Relaxed crystal structures

Rb2CrAgH6 (P-3m1), relaxed in r2SCAN:
{"group": "P-3m1", "cell": {"a": 6.001, "c": 5.281}, "sites": [["Rb", "2d", "1/3", "2/3", 0.2372], ["Cr", "1a", 0, 0, 0], ["Ag", "1b", 0, 0, 0.5], ["H", "6i", 0.1348, 0.8652, 0.7999]]}

CrH2 (Pnma), relaxed in r2SCAN:
{"group": "Pnma", "cell": {"a": 4.941, "b": 2.977, "c": 5.591}, "sites": [["Cr", "4c", 0.2585, 0.25, 0.0871], ["H", "4c", 0.3783, 0.25, 0.4231], ["H", "4c", 1.0229, 0.25, 0.636]]}

CrH2 (Pnma), relaxed in PBEsol:
{"group": "Pnma", "cell": {"a": 4.51, "b": 2.791, "c": 5.038}, "sites": [["Cr", "4c", 0.2597, 0.25, 0.0914], ["H", "4c", 0.3724, 0.25, 0.4203], ["H", "4c", 0.9835, 0.25, 0.6882]]}

Li3CrH6 (R-3), relaxed in r2SCAN:
{"group": "R-3", "cell": {"a": 7.972, "c": 9.493}, "sites": [["Li", "18f", 0.9617, 0.2269, 0.2878], ["Cr", "3a", 0, 0, 0], ["Cr", "3b", 0, 0, 0.5], ["H", "18f", 0.8363, 0.8028, 0.0954], ["H", "18f", 0.152, 0.1824, 0.389]]}

Li2CrH6 (P-62m), relaxed in r2SCAN:
{"group": "P-62m", "cell": {"a": 4.88, "c": 2.784}, "sites": [["Li", "2c", "1/3", "2/3", 0], ["Cr", "1b", 0, 0, 0.5], ["H", "3f", 0.2229, 0, 0], ["H", "3g", 0.6557, 0, 0.5]]}

Li2CrH7 (Imm2), relaxed in r2SCAN:
{"group": "Imm2", "cell": {"a": 3.037, "b": 5.455, "c": 8.208}, "sites": [["Li", "2a", 0, 0, 0], ["Li", "2a", 0, 0, 0.387], ["Cr", "2b", 0, 0.5, 0.162], ["H", "2b", 0, 0.5, 0.3658], ["H", "4d", 0, 0.1574, 0.6694], ["H", "4d", 0, 0.2115, 0.2085], ["H", "4d", 0, 0.3372, 0.9974]]}

Li5Cr2H13 (P1), relaxed in r2SCAN:
{"group": "P1", "cell": {"a": 5.397, "b": 5.698, "c": 5.563, "alpha": 86.62, "beta": 92.46, "gamma": 88.06}, "sites": [["Li", "1a", 0.061, 0.25, 0.553], ["Li", "1a", 0.4419, 0.0007, 0.2381], ["Li", "1a", 1.0018, 0.5022, 1.1213], ["Li", "1a", 0.932, 0.7524, 0.528], ["Li", "1a", 0.4985, 0.9617, 0.7533], ["Cr", "1a", -0.0007, -0.0076, -0.0418], ["Cr", "1a", 0.5003, 0.4901, 0.4616], ["H", "1a", 0.1427, 0.9292, 0.723], ["H", "1a", 0.9513, 0.2671, 0.8899], ["H", "1a", 0.91, 0.8392, 0.1793], ["H", "1a", 0.2506, 0.1326, 0.9416], ["H", "1a", 1.054, 0.1175, 0.2092], ["H", "1a", 0.2262, 0.8022, 0.0451], ["H", "1a", -0.1651, 1.0503, 0.7196], ["H", "1a", 0.72, 0.0685, 1.0241], ["H", "1a", 0.8787, 0.75, -0.1244], ["H", "1a", 0.1873, 0.5399, 0.4689], ["H", "1a", 0.8091, 0.4513, 0.4046], ["H", "1a", 0.4341, 0.1951, 0.4855], ["H", "1a", 0.5584, 0.7852, 0.4849]]}

Li5Cr2H12 (C2/m), relaxed in r2SCAN:
{"group": "C2/m", "cell": {"a": 7.694, "b": 8.557, "c": 5.062, "beta": 106.49}, "sites": [["Li", "2a", 0, 0, 0], ["Li", "8j", 0.1849, 0.3255, 0.2344], ["Cr", "4i", 0.346, 0, 0.2553], ["H", "4i", 0.2165, 0, 0.9243], ["H", "4i", 0.4191, 0, 0.618], ["H", "8j", 0.0903, 0.3224, 0.8254], ["H", "8j", 0.1877, 0.1151, 0.3288]]}

Li4MgCr2H12 (C2/m), relaxed in r2SCAN:
{"group": "C2/m", "cell": {"a": 7.862, "b": 8.621, "c": 5.189, "beta": 106.11}, "sites": [["Mg", "2a", 0, 0, 0], ["Li", "8j", 0.1695, 0.3279, 0.2196], ["Cr", "4i", 0.3385, 0, 0.2604], ["H", "4i", 0.2199, 0, 0.9137], ["H", "4i", 0.415, 0, 0.6114], ["H", "8j", 0.0873, 0.3216, 0.8299], ["H", "8j", 0.1721, 0.12, 0.2992]]}

Li5Cr2H13 (C2/m), relaxed in r2SCAN:
{"group": "C2/m", "cell": {"a": 7.641, "b": 8.468, "c": 5.083, "beta": 106.47}, "sites": [["Li", "2a", 0, 0, 0], ["Li", "8j", 0.1792, 0.3272, 0.2294], ["Cr", "4i", 0.3525, 0, 0.2444], ["H", "4i", 0.213, 0, 0.9213], ["H", "4i", 0.4142, 0, 0.6002], ["H", "8j", 0.0928, 0.3137, 0.8071], ["H", "8j", 0.1916, 0.1103, 0.3189], ["H", "2b", 0, 0.5, 0]]}

Li4Cr2H13 (C2/m), relaxed in r2SCAN:
{"group": "C2/m", "cell": {"a": 7.49, "b": 8.213, "c": 4.981, "beta": 98.28}, "sites": [["Li", "8j", 0.177, 0.3141, 0.2194], ["Cr", "4i", 0.3632, 0, 0.257], ["H", "4i", 0.2107, 0, 0.9854], ["H", "4i", 0.4101, 0, 0.6047], ["H", "8j", 0.0974, 0.3041, 0.7885], ["H", "8j", 0.2043, 0.0966, 0.3681], ["H", "2b", 0, 0.5, 0]]}

Li5Cr2H13 (C2/m), relaxed in PBEsol:
{"group": "C2/m", "cell": {"a": 7.356, "b": 8.469, "c": 4.868, "beta": 102.84}, "sites": [["Li", "2a", 0, 0, 0], ["Li", "8j", 0.1805, 0.3198, 0.2322], ["Cr", "4i", 0.3611, 0, 0.2448], ["H", "4i", 0.2198, 0, 0.9301], ["H", "4i", 0.4071, 0, 0.5967], ["H", "8j", 0.0996, 0.3113, 0.8084], ["H", "8j", 0.1958, 0.1033, 0.3323], ["H", "2b", 0, 0.5, 0]]}

Li5Cr2H13 (C2/m), relaxed in r2SCAN:
{"group": "C2/m", "cell": {"a": 7.418, "b": 8.519, "c": 4.913, "beta": 103.44}, "sites": [["Li", "2a", 0, 0, 0], ["Li", "8j", 0.1816, 0.3217, 0.2321], ["Cr", "4i", 0.3606, 0, 0.2427], ["H", "4i", 0.2171, 0, 0.9284], ["H", "4i", 0.4097, 0, 0.5935], ["H", "8j", 0.099, 0.3127, 0.809], ["H", "8j", 0.1979, 0.1044, 0.3286], ["H", "2b", 0, 0.5, 0]]}

ZrCr2H4 (I41/a), relaxed in r2SCAN:
{"group": "I4_1/a", "origin": 2, "cell": {"a": 5.478, "c": 8.079}, "sites": [["Zr", "4a", 0, 0.25, 0.125], ["Cr", "8d", 0, 0, 0.5], ["H", "16f", 0.1823, 0.931, 0.0624]]}

Li4Cr2H13 (P1), relaxed in r2SCAN:
{"group": "P1", "cell": {"a": 4.967, "b": 5.407, "c": 7.292, "alpha": 110.18, "beta": 97.3, "gamma": 114.17}, "sites": [["Li", "1a", 0.0003, 0.0553, 0.4743], ["Li", "1a", 0.3837, 0.7667, 0.6114], ["Li", "1a", 0.7316, 0.4497, 0.7322], ["Li", "1a", 0.5633, 0.3711, 0.1794], ["Cr", "1a", 0.3236, 0.588, 0.9016], ["Cr", "1a", 0.3748, 0.8687, 0.2859], ["H", "1a", 0.0636, 0.6793, 0.3416], ["H", "1a", 0.1585, 0.7374, 0.7917], ["H", "1a", 0.1404, 0.7532, 0.045], ["H", "1a", 0.31, 0.4323, 0.6672], ["H", "1a", 0.241, 0.0968, 0.2736], ["H", "1a", 0.2694, 0.5106, 0.1078], ["H", "1a", 0.5057, 0.3906, 0.917], ["H", "1a", 0.4099, 0.0539, 0.5211], ["H", "1a", 0.5991, 0.9098, 0.1247], ["H", "1a", 0.6244, 0.7855, 0.8518], ["H", "1a", 0.5806, 0.7441, 0.4019], ["H", "1a", 0.689, 0.1909, 0.4022], ["H", "1a", 0.9946, 0.2724, 0.7763]]}

Li5Cr2H13 (P1), relaxed in r2SCAN:
{"group": "P1", "cell": {"a": 4.759, "b": 5.458, "c": 7.122, "alpha": 102.01, "beta": 93.22, "gamma": 115.75}, "sites": [["Li", "1a", 0, 0, 0], ["Li", "1a", 0.0082, 0.0511, 0.4714], ["Li", "1a", 0.3251, 0.7111, 0.6077], ["Li", "1a", 0.6625, 0.3817, 0.7468], ["Li", "1a", 0.6957, 0.4193, 0.1921], ["Cr", "1a", 0.2559, 0.5509, 0.9249], ["Cr", "1a", 0.3977, 0.8885, 0.2986], ["H", "1a", 0.0716, 0.7037, 0.3872], ["H", "1a", 0.0902, 0.7128, 0.8092], ["H", "1a", 0.103, 0.7201, 0.1017], ["H", "1a", 0.1589, 0.3559, 0.697], ["H", "1a", 0.275, 0.1247, 0.2673], ["H", "1a", 0.3344, 0.5601, 0.1713], ["H", "1a", 0.3932, 0.3191, 0.9441], ["H", "1a", 0.4547, 0.071, 0.5264], ["H", "1a", 0.5278, 0.8899, 0.079], ["H", "1a", 0.5812, 0.7096, 0.825], ["H", "1a", 0.5885, 0.755, 0.4184], ["H", "1a", 0.7536, 0.157, 0.3247], ["H", "1a", 0.8976, 0.2949, 0.9348]]}
